Relaxed structures from a DFT study of Pt on Al's site in GaAl7N8 (Cm)

They can include metastable forms and reference structures, such as a clean host or a free molecule. Learned potentials proposed many of the starting structures, and made any amorphous part.

A periodic cell (Al27Ga4N32Pt, charge +1, atomic moments summing to 1.6 μB), relaxed in r2SCAN:
64
Lattice="-5.0094 -6.2314 -5.3961 5.0094 -6.2314 5.3961 -5.0098 -6.2314 5.3975" pbc="T T T"
Al -5.02 -7.83 -2.715
Al -2.503 -9.399 -1.785
N -4.385 -9.349 -1.833
N -4.482 -6.231 -1.782
Pt -2.454 -6.231 -1.784
N -6.91 -12.461 0.003
N -6.963 -9.328 -0.015
Ga -5.019 -9.346 -0.001
N -1.9 -9.346 0.005
Ga 0.032 -6.23 0.039
N -1.9 -3.114 0.005
N -1.938 -6.23 0.193
Al -7.529 -10.893 0.846
N -4.382 -10.933 0.909
Al -2.493 -10.91 0.895
N 0.608 -10.873 0.918
N -4.405 -7.765 0.934
N 0.618 -7.824 0.929
N 0.618 -4.636 0.929
N 0.608 -1.587 0.918
Al -2.526 -7.843 0.955
Al -2.526 -4.617 0.954
N -6.865 -14.179 2.599
N -6.865 -10.744 2.6
Al -4.967 -14.052 2.676
N -1.905 -14.011 2.7
Al -4.968 -10.872 2.677
N -1.905 -10.911 2.7
Al -0.01 -10.862 2.682
Al -5.01 -7.782 2.716
N -1.894 -7.803 2.723
Al 0.001 -7.786 2.708
N -1.894 -4.657 2.723
Al 0.001 -4.674 2.708
N -4.409 -15.581 3.601
Al -2.509 -15.569 3.597
N -4.452 -12.462 3.558
Al -2.512 -12.461 3.6
Al -2.509 -9.354 3.597
N -4.408 -9.342 3.601
N 0.624 -9.343 3.563
Al 2.507 -9.293 3.611
N -4.377 -6.23 3.563
Al -2.485 -6.23 3.594
N 0.589 -6.23 3.596
Al 2.49 -6.23 3.594
Al -5.003 -15.573 5.398
N -1.913 -12.461 5.397
Al -5.003 -9.35 5.397
N -1.954 -9.363 5.382
Ga -0.009 -9.346 5.395
Al 0.009 -6.23 5.396
N 3.057 -6.23 5.389
Ga 5.002 -6.23 5.389
Al -0.016 -12.462 5.459
Al -2.519 -7.799 6.242
Al -2.498 -14.02 6.309
Al -2.498 -10.903 6.309
N 0.604 -10.927 6.33
N 0.628 -7.758 6.305
Al 2.516 -7.782 6.292
N -1.896 -13.996 8.099
N -1.895 -10.927 8.099
Al 0 -10.91 8.112

A periodic cell (Al27Ga4N32Pt, charge +3), relaxed in r2SCAN:
64
Lattice="-5.0094 -6.2314 -5.3961 5.0094 -6.2314 5.3961 -5.0098 -6.2314 5.3975" pbc="T T T"
Al -5.038 -7.858 -2.732
N -4.393 -9.351 -1.832
Al -2.529 -9.435 -1.751
Al -7.515 -9.349 -1.796
N -4.433 -6.231 -1.796
Pt -2.44 -6.23 -1.819
N -6.914 -12.461 0.006
N -1.904 -9.351 0.008
N -6.964 -9.341 0.003
Ga -5.021 -9.348 0.004
N -1.931 -6.231 0.049
N -1.904 -3.11 0.007
Al -7.554 -10.903 0.812
N -4.396 -10.933 0.917
Al -2.499 -10.917 0.901
N 0.604 -10.876 0.919
N -4.402 -7.763 0.927
N 0.61 -7.825 0.927
N 0.611 -4.636 0.926
N 0.604 -1.585 0.919
Al -2.54 -7.873 0.955
Al -2.539 -4.588 0.955
N -6.88 -14.08 2.673
Al -4.901 -14.042 2.694
N -1.905 -14.018 2.707
Al -4.9 -10.882 2.694
N -1.905 -10.906 2.707
N -6.88 -10.842 2.673
Al -0.029 -10.834 2.665
Al -5.003 -7.78 2.716
N -1.895 -7.787 2.703
Al 0.001 -7.775 2.707
N -1.897 -4.673 2.704
Al 0 -4.685 2.706
N -4.41 -15.583 3.603
N -4.415 -12.462 3.565
Al -2.49 -12.462 3.603
N -4.411 -9.341 3.603
Al -2.506 -9.342 3.599
N 0.617 -9.341 3.564
Al 2.48 -9.254 3.645
N -4.384 -6.229 3.564
Al -2.497 -6.231 3.591
N 0.592 -6.229 3.599
Al 2.487 -6.23 3.595
Al -5.006 -15.575 5.396
Ga -4.911 -12.462 5.428
N -1.906 -12.462 5.4
Al -5.007 -9.349 5.396
N -1.955 -9.35 5.398
Ga -0.012 -9.343 5.4
Al 0.009 -6.231 5.395
N 3.048 -6.229 5.389
Ga 4.989 -6.23 5.383
Al -0.025 -12.461 5.483
Al -2.544 -7.788 6.208
Al -2.502 -14.022 6.305
Al -2.502 -10.901 6.305
N 0.608 -10.928 6.324
N 0.614 -7.76 6.314
Al 2.511 -7.774 6.297
N -1.892 -14.014 8.091
N -1.894 -10.909 8.092
Al 0.005 -10.911 8.112

A periodic cell (Al27Ga4N32Pt, charge -1, atomic moments summing to 1.6 μB), relaxed in r2SCAN:
64
Lattice="-5.0094 -6.2314 -5.3961 5.0094 -6.2314 5.3961 -5.0098 -6.2314 5.3975" pbc="T T T"
Al -5.058 -7.823 -2.704
Pt -2.835 -6.229 -1.861
Al -7.523 -9.361 -1.802
N -4.377 -9.346 -1.84
Al -2.471 -9.325 -1.802
N -4.919 -6.231 -1.763
Al -2.471 -3.134 -1.803
Ga -10.01 -12.462 0.01
N -1.939 -12.462 0.001
N -6.958 -9.334 -0.011
Ga -5.01 -9.341 0
N -1.892 -9.341 0
N -1.892 -3.12 -0.001
N -1.864 -6.23 0.123
Al -7.492 -10.905 0.912
N -4.372 -10.935 0.892
Al -2.499 -10.893 0.885
N 0.62 -10.87 0.929
N -4.395 -7.756 0.938
Al -2.493 -7.788 0.905
N 0.619 -7.833 0.934
Al -2.492 -4.671 0.905
N 0.62 -4.627 0.932
N 0.62 -1.591 0.929
N -6.767 -14.148 2.615
N -6.766 -10.773 2.614
N -1.943 -14.07 2.671
Al -4.932 -14.012 2.7
Al -4.931 -10.912 2.699
N -1.942 -10.853 2.671
Al -0.049 -10.87 2.692
Al -5.004 -7.792 2.718
N -1.888 -7.789 2.712
Al 0.008 -7.788 2.703
N -1.889 -4.672 2.712
Al 0.008 -4.673 2.701
N -4.396 -15.593 3.614
N -4.305 -12.462 3.558
Al -2.38 -12.462 3.606
N -4.395 -9.331 3.613
Al -2.513 -9.331 3.596
N 0.632 -9.347 3.557
N -4.377 -6.229 3.566
Al -2.481 -6.231 3.595
N 0.6 -6.229 3.594
Al 2.503 -6.23 3.599
Al -4.997 -15.573 5.401
Ga -4.971 -12.462 5.374
Al -4.997 -9.35 5.4
N -1.948 -9.357 5.387
Ga -0.001 -9.349 5.396
N -1.896 -6.23 5.394
Al 0.011 -6.231 5.396
N -1.958 -12.462 5.472
Al -0.061 -12.461 5.465
Al -2.512 -14.03 6.327
Al -2.511 -10.894 6.328
N 0.616 -10.935 6.334
Al -2.482 -7.786 6.309
N 0.637 -7.757 6.29
Al 2.511 -7.8 6.281
N -1.891 -14.008 8.115
N -1.892 -10.914 8.116
Al 0.004 -10.899 8.113

A periodic cell (Al27Ga4N32Pt, charge -3), relaxed in r2SCAN:
64
Lattice="-5.0094 -6.2314 -5.3961 5.0094 -6.2314 5.3961 -5.0098 -6.2314 5.3975" pbc="T T T"
Ga -5.007 -6.241 -5.384
Al -4.929 -7.773 -2.67
Pt -2.892 -6.595 -2.058
Al -7.484 -9.359 -1.786
N -4.426 -9.414 -1.826
Al -2.515 -9.261 -1.79
Al -2.482 -3.15 -1.799
N -1.945 -12.459 0.006
Ga -5.034 -9.363 0.013
N -6.972 -9.348 0.009
N -1.895 -9.346 0.01
Al -0.01 -3.154 -0.011
N -1.907 -3.138 0.005
N -1.869 -6.227 0.211
N -4.376 -10.956 0.902
Al -2.504 -10.891 0.892
N 0.597 -10.872 0.921
Al -2.509 -7.774 0.885
N 0.616 -7.848 0.939
Al -2.501 -4.692 0.913
N 0.617 -4.642 0.935
N 0.562 -1.634 0.87
Al -7.513 -10.95 0.97
N -4.417 -7.771 0.957
N -6.625 -14.312 2.534
N -6.78 -10.708 2.606
N -1.897 -14.073 2.683
Al -4.862 -14.031 2.695
Al -4.984 -10.928 2.704
Al -0.031 -10.872 2.702
N -1.946 -10.837 2.664
Al -5.026 -7.809 2.731
N -1.909 -7.807 2.723
Al -0.017 -7.801 2.7
N -1.904 -4.676 2.728
Al -0.019 -4.699 2.695
N -4.353 -15.606 3.632
N -4.279 -12.466 3.565
Al -2.306 -12.457 3.619
N -4.405 -9.35 3.61
Al -2.528 -9.34 3.606
N 0.622 -9.339 3.566
N 0.583 -6.251 3.592
N -4.39 -6.235 3.563
Al -2.492 -6.24 3.594
Al 2.487 -6.224 3.609
N 0.033 -12.383 3.683
Al -5.002 -15.579 5.397
Ga -5.018 -12.474 5.372
N -1.969 -9.353 5.39
Ga -0.024 -9.345 5.41
N -1.893 -6.238 5.381
Al 0.007 -6.246 5.4
N -1.96 -12.468 5.511
Al -0.048 -12.454 5.481
Al -2.516 -14.042 6.347
Al -2.515 -10.888 6.348
N 0.685 -7.76 6.276
Al 2.555 -7.808 6.296
N 0.604 -10.924 6.362
Al -2.533 -7.746 6.378
N -1.909 -13.997 8.143
N -1.913 -10.915 8.146
Al -0.016 -10.886 8.133

A periodic cell (Al27Ga4N32Pt, charge -2, atomic moments summing to 0.8 μB), relaxed in r2SCAN:
64
Lattice="-5.0094 -6.2314 -5.3961 5.0094 -6.2314 5.3961 -5.0098 -6.2314 5.3975" pbc="T T T"
Al -5.026 -7.801 -2.713
Pt -2.9 -6.229 -2.076
Al -7.516 -9.354 -1.79
N -4.376 -9.344 -1.841
Al -2.47 -9.306 -1.8
Al -2.47 -3.155 -1.8
N -4.964 -6.23 -1.729
Ga -10.014 -12.462 0.002
N -6.962 -9.342 0.001
Ga -5.015 -9.346 0.003
N -1.896 -9.331 0.001
N -1.896 -3.129 0.001
N -1.867 -6.23 0.211
Al -7.516 -10.94 0.941
N -4.358 -10.94 0.887
Al -2.486 -10.888 0.886
N 0.593 -10.854 0.895
Al -2.489 -7.772 0.914
N 0.623 -7.836 0.934
Al -2.489 -4.688 0.913
N 0.624 -4.624 0.934
N 0.593 -1.607 0.895
N -4.397 -7.766 0.951
N -6.738 -14.171 2.598
N -6.738 -10.752 2.598
N -1.931 -14.073 2.67
Al -4.92 -14.006 2.695
Al -4.92 -10.917 2.696
Al -0.017 -10.89 2.683
N -1.931 -10.85 2.671
Al -5.007 -7.8 2.723
N -1.891 -7.804 2.731
Al 0.001 -7.793 2.698
N -1.891 -4.656 2.731
Al 0.001 -4.667 2.698
N -4.389 -15.585 3.611
N -4.291 -12.462 3.567
Al -2.343 -12.462 3.616
N -4.389 -9.338 3.611
Al -2.506 -9.337 3.607
N 0.634 -9.347 3.555
N -4.377 -6.23 3.558
Al -2.476 -6.23 3.589
N 0.597 -6.23 3.587
Al 2.499 -6.23 3.599
Al -5.005 -15.559 5.39
Ga -5.015 -12.461 5.382
Al -5.005 -9.365 5.39
N -1.952 -9.349 5.397
Ga -0.006 -9.346 5.399
N -1.889 -6.23 5.378
Al 0.011 -6.23 5.392
N 3.068 -6.23 5.395
N -1.954 -12.461 5.496
Al -0.048 -12.462 5.484
Al -2.512 -14.036 6.335
Al -2.512 -10.887 6.335
N 0.612 -10.926 6.347
Al -2.507 -7.752 6.337
N 0.652 -7.752 6.283
Al 2.523 -7.804 6.282
N -1.893 -14.011 8.128
N -1.893 -10.912 8.128
Al 0.003 -10.892 8.119

A periodic cell (Al27Ga4N32Pt, atomic moments summing to 2.4 μB), relaxed in r2SCAN:
64
Lattice="-5.0094 -6.2314 -5.3961 5.0094 -6.2314 5.3961 -5.0098 -6.2314 5.3975" pbc="T T T"
Al -5.046 -7.817 -2.709
Al -2.491 -9.379 -1.792
N -4.382 -9.343 -1.838
N -4.675 -6.23 -1.791
Pt -2.562 -6.23 -1.829
N -6.91 -12.461 0.007
Al -5.002 -12.461 0.001
Ga -0.001 -12.462 0.001
N -6.961 -9.328 -0.015
Ga -5.015 -9.342 -0.001
N -1.898 -9.346 0.005
N -1.899 -3.114 0.004
N -1.884 -6.23 0.18
Al -7.516 -10.892 0.875
N -4.383 -10.934 0.904
Al -2.5 -10.903 0.895
N 0.612 -10.873 0.924
N -4.398 -7.757 0.93
Al -2.507 -7.815 0.935
N 0.623 -7.832 0.934
Al -2.507 -4.645 0.935
N 0.623 -4.629 0.934
N 0.612 -1.588 0.924
N -6.825 -14.186 2.604
N -6.825 -10.737 2.605
Al -4.956 -14.033 2.692
N -1.929 -14.037 2.689
Al -4.956 -10.89 2.692
N -1.929 -10.886 2.689
Al -0.037 -10.875 2.688
Al -5.005 -7.784 2.713
N -1.892 -7.798 2.723
Al 0.003 -7.789 2.707
N -1.892 -4.662 2.723
Al 0.003 -4.671 2.707
N -4.405 -15.589 3.607
Al -2.514 -15.578 3.596
N -4.381 -12.462 3.561
Al -2.47 -12.462 3.598
N -4.405 -9.335 3.607
Al -2.514 -9.345 3.596
N 0.627 -9.349 3.558
Al 2.518 -9.312 3.605
N -4.375 -6.23 3.565
Al -2.482 -6.23 3.598
N 0.594 -6.23 3.596
Al 2.497 -6.23 3.597
Al -5.001 -15.574 5.401
Ga -4.969 -12.462 5.414
N -1.933 -12.461 5.421
Al -0.036 -12.462 5.439
N -1.952 -9.363 5.381
Al -5.001 -9.349 5.4
Ga -0.006 -9.35 5.395
N 3.059 -6.23 5.394
Al -2.503 -14.022 6.314
Al -2.502 -10.901 6.314
N 0.611 -10.935 6.327
Al -2.506 -7.799 6.271
N 0.626 -7.758 6.3
Al 2.509 -7.789 6.291
N -1.892 -13.996 8.104
N -1.892 -10.927 8.104
Al 0.004 -10.908 8.109

A periodic cell (Al27Ga4N32Pt, charge +2, atomic moments summing to 0.8 μB), relaxed in r2SCAN:
64
Lattice="-5.0094 -6.2314 -5.3961 5.0094 -6.2314 5.3961 -5.0098 -6.2314 5.3975" pbc="T T T"
Al -5.03 -7.832 -2.724
Al -2.52 -9.396 -1.776
N -4.392 -9.339 -1.836
N -4.449 -6.228 -1.771
Pt -2.424 -6.224 -1.763
N -6.971 -9.337 -0.008
Ga -5.026 -9.346 -0.002
N -1.908 -9.337 0.001
Al -0.002 -9.337 -0.003
N -1.91 -3.122 0
Al -0.003 -3.12 -0.003
N -1.956 -6.234 0.168
Al -7.549 -10.907 0.815
N -4.386 -10.933 0.903
Al -2.496 -10.911 0.89
N 0.597 -10.874 0.911
N -4.414 -7.767 0.934
N 0.609 -7.824 0.927
N 0.607 -4.633 0.928
N 0.597 -1.584 0.913
Al -2.545 -7.861 0.971
Al -2.545 -4.601 0.969
N -6.878 -14.082 2.608
N -6.876 -10.834 2.602
Al -4.937 -14.034 2.674
N -1.909 -14.012 2.698
Al -4.938 -10.885 2.672
N -1.908 -10.908 2.7
Al -0.02 -10.857 2.671
Al -5.015 -7.784 2.715
N -1.899 -7.802 2.72
Al -0.003 -7.785 2.708
N -1.901 -4.657 2.719
Al -0.003 -4.672 2.708
N -4.422 -15.574 3.596
Al -2.516 -15.568 3.597
N -4.436 -12.459 3.565
Al -2.503 -12.46 3.601
Al -2.515 -9.352 3.6
N -4.422 -9.348 3.597
N 0.618 -9.349 3.559
Al 2.49 -9.29 3.617
N -4.387 -6.229 3.556
Al -2.495 -6.23 3.586
N 0.586 -6.228 3.59
Al 2.482 -6.227 3.59
Ga -4.955 -12.46 5.44
N -1.915 -12.46 5.399
N -1.962 -9.352 5.393
Ga -0.016 -9.345 5.394
N -1.904 -6.228 5.384
Al 0.006 -6.229 5.387
N 3.049 -6.229 5.381
Ga 4.989 -6.229 5.378
Al -0.025 -12.461 5.473
Al -2.54 -7.78 6.213
Al -2.506 -14.021 6.304
Al -2.508 -10.9 6.305
N 0.596 -10.924 6.329
N 0.62 -7.757 6.3
Al 2.511 -7.777 6.286
N -1.901 -14.012 8.093
N -1.902 -10.905 8.093
Al -0.005 -10.906 8.11

A periodic cell (Al27Ga4N32Pt, charge +1, atomic moments summing to 1.6 μB), relaxed in r2SCAN:
64
Lattice="-5.0094 -6.2314 -5.3961 5.0094 -6.2314 5.3961 -5.0098 -6.2314 5.3975" pbc="T T T"
Al -5.012 -7.79 -2.698
Al -2.479 -9.358 -1.808
N -4.374 -9.346 -1.85
Al -2.536 -6.284 -1.754
N -4.426 -6.237 -1.792
N -6.948 -9.177 -0.109
N -1.963 -12.448 -0.002
N -1.907 -9.359 0.003
Ga -4.982 -9.304 -0.031
N -1.955 -6.246 0.024
Ga -0.008 -6.224 0.004
N -1.898 -3.104 0.027
Al 0.004 -3.117 0.007
Pt -7.416 -10.879 0.917
N -4.486 -10.934 0.925
Al -2.532 -10.899 0.907
N 0.58 -10.859 0.922
N -4.391 -7.755 0.926
Al -2.498 -7.803 0.912
N 0.606 -7.812 0.925
Al -2.499 -4.672 0.903
N 0.609 -4.641 0.923
N 0.609 -1.585 0.923
N -6.908 -14.02 2.706
Al -5.008 -14.011 2.697
N -1.893 -14.01 2.687
N -1.904 -10.901 2.692
Al -0.007 -10.9 2.75
Al -5.008 -7.794 2.701
N -1.897 -7.81 2.69
Al -0.004 -7.791 2.702
N -1.899 -4.671 2.703
Al 0.002 -4.673 2.7
Al -4.971 -10.91 2.755
N -6.876 -10.921 2.912
Al -2.54 -15.565 3.52
Al -2.505 -6.248 3.543
N -4.429 -15.577 3.584
N -4.371 -12.472 3.57
Al -2.479 -12.468 3.602
N -4.408 -9.34 3.605
Al -2.506 -9.344 3.6
N 0.618 -9.34 3.569
Al 2.5 -9.307 3.645
N -4.391 -6.23 3.552
N 0.606 -6.232 3.585
Al 2.505 -6.224 3.584
N -1.856 -6.404 5.304
Al -5.013 -15.533 5.372
Al 0.004 -12.455 5.411
N -1.897 -12.444 5.402
N -1.954 -9.368 5.397
Ga -0.007 -9.351 5.409
Ga -5.02 -6.261 5.372
Al 0.04 -6.272 5.373
Al -2.527 -13.956 6.323
Al -2.51 -10.909 6.305
N 0.62 -10.934 6.32
Al -2.519 -7.838 6.32
N 0.627 -7.764 6.323
Al 2.514 -7.783 6.304
N -1.899 -14.021 8.101
N -1.898 -10.911 8.093
Al -0.005 -10.907 8.09

A periodic cell (Al27Ga4N32Pt, charge +3), relaxed in r2SCAN:
64
Lattice="-5.0094 -6.2314 -5.3961 5.0094 -6.2314 5.3961 -5.0098 -6.2314 5.3975" pbc="T T T"
Al -5.026 -7.784 -2.685
Al -2.484 -9.354 -1.798
N -4.385 -9.335 -1.84
N -4.432 -6.228 -1.79
Al -2.562 -6.303 -1.745
N -1.971 -12.444 0.012
N -6.943 -9.269 -0.023
Ga -4.917 -9.299 -0.016
N -1.904 -9.342 0.014
N -1.956 -6.218 0.007
Ga -0.008 -6.207 0.006
N -1.905 -3.11 0.013
Al -0.001 -3.119 0.01
Ga -0.043 -0.057 -0.037
Pt -7.409 -10.909 0.903
N -4.45 -10.921 0.923
Al -2.512 -10.886 0.917
N 0.625 -10.865 0.925
Al -2.495 -7.78 0.918
N 0.597 -7.804 0.932
N -4.391 -7.74 0.931
Al -2.515 -4.661 0.904
N 0.608 -4.633 0.93
N 0.592 -1.579 0.931
N -6.917 -14.008 2.711
Al -5.016 -14.001 2.703
N -1.907 -14.012 2.715
Al -4.912 -10.892 2.738
N -1.906 -10.891 2.703
Al -5.014 -7.782 2.703
N -1.902 -7.786 2.712
Al -0.011 -7.777 2.711
N -1.908 -4.659 2.711
Al -0.001 -4.661 2.702
N -6.889 -10.897 2.774
Al -0.024 -10.894 2.783
Al -2.563 -15.566 3.51
Al -2.536 -6.226 3.505
N -4.434 -15.566 3.595
N -4.39 -12.457 3.569
Al -2.493 -12.458 3.608
N -4.421 -9.329 3.608
Al -2.515 -9.33 3.601
N 0.612 -9.332 3.568
N -4.402 -6.218 3.563
N 0.593 -6.22 3.594
Al 2.498 -6.204 3.591
Al 2.474 -9.252 3.656
Al -5.028 -15.504 5.366
N -1.904 -12.453 5.404
Al 0.001 -12.443 5.418
N -1.956 -9.339 5.395
Ga -0.008 -9.344 5.414
N -1.88 -6.297 5.371
Al 0.108 -6.251 5.385
Al -2.517 -10.897 6.312
N 0.609 -10.922 6.327
N 0.617 -7.757 6.328
Al 2.51 -7.786 6.317
Al -2.552 -13.922 6.359
Al -2.554 -7.866 6.357
N -1.903 -14.003 8.109
N -1.908 -10.898 8.098
Al -0.02 -10.894 8.093

A periodic cell (Al27Ga4N32Pt, charge -1), relaxed in r2SCAN:
64
Lattice="-5.0094 -6.2314 -5.3961 5.0094 -6.2314 5.3961 -5.0098 -6.2314 5.3975" pbc="T T T"
Al -5 -7.799 -2.72
N -4.384 -9.36 -1.865
Al -2.491 -9.367 -1.827
Al -2.518 -6.309 -1.76
N -4.422 -6.241 -1.809
Al -2.5 -3.111 -1.807
N -6.998 -9.228 -0.167
Ga -5.044 -9.372 -0.033
N -1.924 -9.355 -0.029
N -1.969 -6.283 0.037
Al -5.008 -6.247 0.002
Ga -0.018 -6.238 -0.011
N -1.9 -3.096 0.019
N -4.408 -10.949 0.919
Al -2.497 -10.907 0.893
N 0.47 -10.824 0.864
N -4.413 -7.789 0.905
Al -2.52 -7.831 0.905
N 0.596 -7.813 0.914
Al -2.496 -4.682 0.876
N 0.606 -4.649 0.904
N 0.625 -1.587 0.905
Pt -7.526 -10.619 1.287
N -6.903 -14.042 2.692
Al -5.004 -14.02 2.675
N -1.876 -14.023 2.669
Al -4.918 -10.943 2.742
N -1.902 -10.918 2.7
Al 0.012 -10.888 2.696
Al -4.998 -7.803 2.693
N -1.9 -7.834 2.664
Al -0.009 -7.795 2.696
N -1.898 -4.688 2.666
Al -0.004 -4.688 2.683
N -6.747 -10.981 3.106
N -4.437 -15.585 3.549
Al -2.542 -15.59 3.497
N -4.369 -6.241 3.523
N -4.335 -12.511 3.571
Al -2.454 -12.494 3.605
Al -2.486 -9.353 3.605
N -4.384 -9.347 3.597
N 0.605 -9.338 3.582
Al -2.468 -6.258 3.583
N 0.619 -6.233 3.569
Al 2.511 -6.231 3.587
Al -5.028 -15.534 5.345
N -1.824 -6.432 5.266
N -1.894 -12.478 5.408
N -1.957 -9.396 5.408
Al -5.007 -9.346 5.388
Ga -0.013 -9.346 5.407
Al -0.019 -6.26 5.373
Ga -4.971 -6.235 5.358
N 3.073 -6.224 5.383
Al -2.527 -14.041 6.318
Al -2.509 -10.935 6.296
N 0.62 -10.95 6.302
Al -2.485 -7.786 6.272
N 0.642 -7.764 6.315
Al 2.523 -7.78 6.286
N -1.878 -14.002 8.108
N -1.896 -10.921 8.083
Al 0.001 -10.925 8.075

A periodic cell (Al27Ga4N32Pt, charge -1, atomic moments summing to 1.6 μB), relaxed in r2SCAN:
64
Lattice="-5.0094 -6.2314 -5.3961 5.0094 -6.2314 5.3961 -5.0098 -6.2314 5.3975" pbc="T T T"
Al -5.01 -7.787 -2.706
N -4.376 -9.349 -1.867
Al -2.49 -9.349 -1.82
Al -2.525 -6.263 -1.756
N -4.43 -6.236 -1.791
N -6.93 -9.212 -0.143
Ga -5.024 -9.352 -0.024
N -1.924 -9.34 -0.023
N -1.964 -6.269 0.048
Al -5.01 -6.236 0.009
Ga -0.015 -6.238 -0.007
Al 0.001 -3.105 0
N -1.903 -3.077 0.051
N -4.387 -10.934 0.927
Al -2.477 -10.899 0.9
N 0.392 -10.872 0.887
N -4.402 -7.767 0.92
Al -2.515 -7.818 0.911
N 0.612 -7.825 0.913
Al -2.497 -4.67 0.887
N 0.604 -4.642 0.907
N 0.614 -1.579 0.914
Pt -7.448 -10.907 1.175
N -6.906 -14.016 2.701
Al -5.009 -14.009 2.692
N -1.891 -14.005 2.677
Al -4.949 -10.907 2.745
N -1.915 -10.9 2.719
Al -0.002 -10.903 2.696
Al -5.008 -7.795 2.694
N -1.893 -7.811 2.68
Al -0.002 -7.796 2.689
N -1.901 -4.669 2.675
Al -0.005 -4.672 2.687
N -6.767 -10.915 3.127
Al -2.523 -15.573 3.541
N -4.391 -6.232 3.531
N -4.427 -15.575 3.567
N -4.352 -12.488 3.57
Al -2.47 -12.472 3.609
N -4.387 -9.321 3.608
Al -2.497 -9.335 3.607
N 0.619 -9.343 3.568
Al 2.513 -9.317 3.649
Al -2.495 -6.234 3.554
N 0.604 -6.229 3.566
Al 2.496 -6.228 3.573
N -1.849 -6.369 5.26
Al -5.019 -15.564 5.368
N -1.899 -12.45 5.412
N -1.957 -9.356 5.409
Ga -0.013 -9.342 5.402
Al 0.008 -6.229 5.376
N 3.03 -6.234 5.369
Al -2.508 -14.03 6.293
Al -2.512 -10.908 6.298
N 0.617 -10.936 6.309
Al -2.506 -7.763 6.294
N 0.613 -7.752 6.315
Al 2.499 -7.765 6.305
N -1.897 -14.019 8.097
N -1.898 -10.909 8.086
Al -0.001 -10.906 8.085
Ga -0.014 -12.47 10.763

A periodic cell (Al27Ga4N32Pt, charge -3), relaxed in r2SCAN:
64
Lattice="-5.0094 -6.2314 -5.3961 5.0094 -6.2314 5.3961 -5.0098 -6.2314 5.3975" pbc="T T T"
Al -5.025 -7.797 -2.698
N -4.38 -9.357 -1.869
Al -2.522 -6.192 -1.873
Al -7.522 -9.36 -1.779
Al -2.503 -9.326 -1.83
N -4.445 -6.233 -1.787
Al -2.485 -3.125 -1.806
N -1.956 -9.274 -0.054
N -6.888 -9.172 -0.097
Ga -9.915 -12.444 0.004
Ga -5.028 -9.379 -0.005
Al -0.043 -9.284 -0.026
N -1.987 -6.232 -0.007
Ga -0.041 -6.225 -0.028
N -1.911 -3.104 0.016
Pt -7.874 -11.324 0.699
N -4.295 -10.928 0.92
Al -2.329 -10.882 0.911
N -4.404 -7.759 0.912
Al -2.532 -7.777 0.89
N 0.609 -7.792 0.906
Al -2.511 -4.663 0.883
N 0.6 -4.654 0.898
N 0.563 -1.663 0.924
N 0.067 -10.759 0.981
N -6.896 -14.015 2.696
Al -5.004 -14.008 2.682
N -1.899 -14.007 2.695
Al -4.989 -10.905 2.685
Al -5.02 -7.809 2.674
N -1.904 -7.795 2.659
Al -0.008 -7.78 2.69
N -1.893 -4.663 2.668
Al 0.003 -4.676 2.683
N -1.955 -10.892 2.795
Al -0.048 -10.882 2.762
N -6.791 -10.881 2.932
N -4.418 -6.256 3.479
N 0.664 -6.22 3.535
N -4.43 -15.569 3.579
N -4.372 -12.482 3.56
Al -2.495 -12.473 3.625
N -4.402 -9.326 3.595
Al -2.518 -9.312 3.621
N 0.617 -9.322 3.585
Al -2.503 -6.197 3.627
Al 2.542 -6.231 3.572
N -1.611 -6.532 5.191
Al -0.008 -12.469 5.407
N -1.908 -12.432 5.427
Al -5.029 -9.367 5.375
N -1.977 -9.337 5.428
Ga -0.03 -9.307 5.415
N 3.061 -6.255 5.361
Al 0.152 -6.234 5.377
Al -2.502 -14.03 6.29
Al -2.516 -10.89 6.3
N 0.604 -10.925 6.306
N 0.682 -7.773 6.339
Al 2.553 -7.783 6.302
Al -2.537 -7.677 6.302
N -1.901 -14.024 8.087
N -1.89 -10.891 8.086
Al 0.003 -10.904 8.09

A periodic cell (Al27Ga4N32Pt, charge -2, atomic moments summing to 0.8 μB), relaxed in r2SCAN:
64
Lattice="-5.0094 -6.2314 -5.3961 5.0094 -6.2314 5.3961 -5.0098 -6.2314 5.3975" pbc="T T T"
Al -5.005 -7.8 -2.721
N -4.377 -9.361 -1.877
Al -2.494 -9.36 -1.828
N -4.427 -6.252 -1.797
Al -2.519 -6.285 -1.773
Al -2.499 -3.128 -1.84
N -6.938 -9.192 -0.183
Ga -5.043 -9.379 -0.026
N -1.932 -9.34 -0.038
Al -5.013 -6.252 0.004
N -1.972 -6.287 0.044
Ga -0.022 -6.246 -0.024
N -1.909 -3.091 0.018
N -4.362 -10.951 0.913
Al -2.453 -10.909 0.896
N 0.349 -10.861 0.851
N -4.407 -7.785 0.912
Al -2.522 -7.831 0.907
N 0.599 -7.82 0.91
Al -2.497 -4.68 0.868
N 0.6 -4.653 0.897
N 0.619 -1.595 0.901
Pt -7.545 -10.654 1.329
N -6.901 -14.037 2.692
Al -5.003 -14.016 2.682
N -1.879 -14.018 2.654
Al -4.923 -10.931 2.726
N -1.897 -10.915 2.719
Al 0.036 -10.899 2.673
Al -4.997 -7.801 2.692
N -1.896 -7.828 2.666
Al -0.008 -7.8 2.692
N -1.899 -4.684 2.663
Al -0.006 -4.683 2.679
N -6.696 -10.978 3.176
Al -2.524 -15.582 3.519
N -4.37 -6.24 3.525
N -4.428 -15.583 3.554
N -4.323 -12.511 3.567
Al -2.447 -12.491 3.608
Al -2.481 -9.352 3.606
N -4.371 -9.333 3.595
N 0.597 -9.338 3.587
Al -2.47 -6.252 3.585
N 0.611 -6.231 3.56
Al 2.5 -6.232 3.58
N -1.817 -6.431 5.261
Al -5.028 -15.556 5.355
N -1.899 -12.47 5.419
N -1.962 -9.389 5.415
Al -5.016 -9.35 5.377
Ga -0.019 -9.345 5.407
Ga -5 -6.244 5.359
Al -0.012 -6.246 5.379
N 3.045 -6.241 5.367
Al -2.514 -14.072 6.314
Al -2.514 -10.931 6.296
N 0.617 -10.949 6.304
Al -2.491 -7.771 6.275
N 0.63 -7.765 6.318
Al 2.509 -7.781 6.281
N -1.875 -13.992 8.11
N -1.893 -10.917 8.084
Al 0.006 -10.921 8.081
